Relaxed crystal structures

Ba2SeCl2 (P-3m1), relaxed in r2SCAN:
{"group": "P-3m1", "cell": {"a": 4.944, "c": 8.122}, "sites": [["Ba", "2d", "1/3", "2/3", 0.2253], ["Se", "1a", 0, 0, 0], ["Cl", "2d", "1/3", "2/3", 0.6284]]}

Ba4Se3Cl2 (R-3m), relaxed in r2SCAN:
{"group": "R-3m", "cell": {"a": 4.817, "c": 47.68}, "sites": [["Ba", "6c", 0, 0, 0.294], ["Ba", "6c", 0, 0, 0.1181], ["Se", "3a", 0, 0, 0], ["Se", "6c", 0, 0, 0.4119], ["Cl", "6c", 0, 0, 0.1887]]}

Ba3Se2Cl2 (R-3m), relaxed in r2SCAN:
{"group": "R-3m", "cell": {"a": 4.859, "c": 36.054}, "sites": [["Ba", "3a", 0, 0, 0], ["Ba", "6c", 0, 0, 0.2301], ["Se", "6c", 0, 0, 0.3848], ["Cl", "6c", 0, 0, 0.1377]]}

Ba4S3Cl2 (R-3m), relaxed in r2SCAN:
{"group": "R-3m", "cell": {"a": 4.683, "c": 47.152}, "sites": [["Ba", "6c", 0, 0, 0.2951], ["Ba", "6c", 0, 0, 0.1147], ["S", "3a", 0, 0, 0], ["S", "6c", 0, 0, 0.4097], ["Cl", "6c", 0, 0, 0.1897]]}

Ba4S3Cl2 (C2/m), relaxed in r2SCAN:
{"group": "C2/m", "cell": {"a": 15.271, "b": 4.531, "c": 11.54, "beta": 122.94}, "sites": [["Ba", "4i", 0.5939, 0, 0.8937], ["Ba", "4i", 0.7758, 0, 0.7097], ["S", "2a", 0, 0, 0], ["S", "4i", 0.1997, 0, 0.8153], ["Cl", "4i", 0.3702, 0, 0.617]]}

Ba4S3Cl2 (Cmcm), relaxed in r2SCAN:
{"group": "Cmcm", "cell": {"a": 4.49, "b": 15.017, "c": 18.383}, "sites": [["Ba", "4a", 0, 0, 0], ["Ba", "8f", 0, 0.2596, 0.1071], ["Ba", "4c", 0, 0.5352, 0.25], ["S", "4c", 0, 0.1636, 0.25], ["S", "8f", 0, 0.3644, 0.5473], ["Cl", "8f", 0, 0.0906, 0.6527]]}
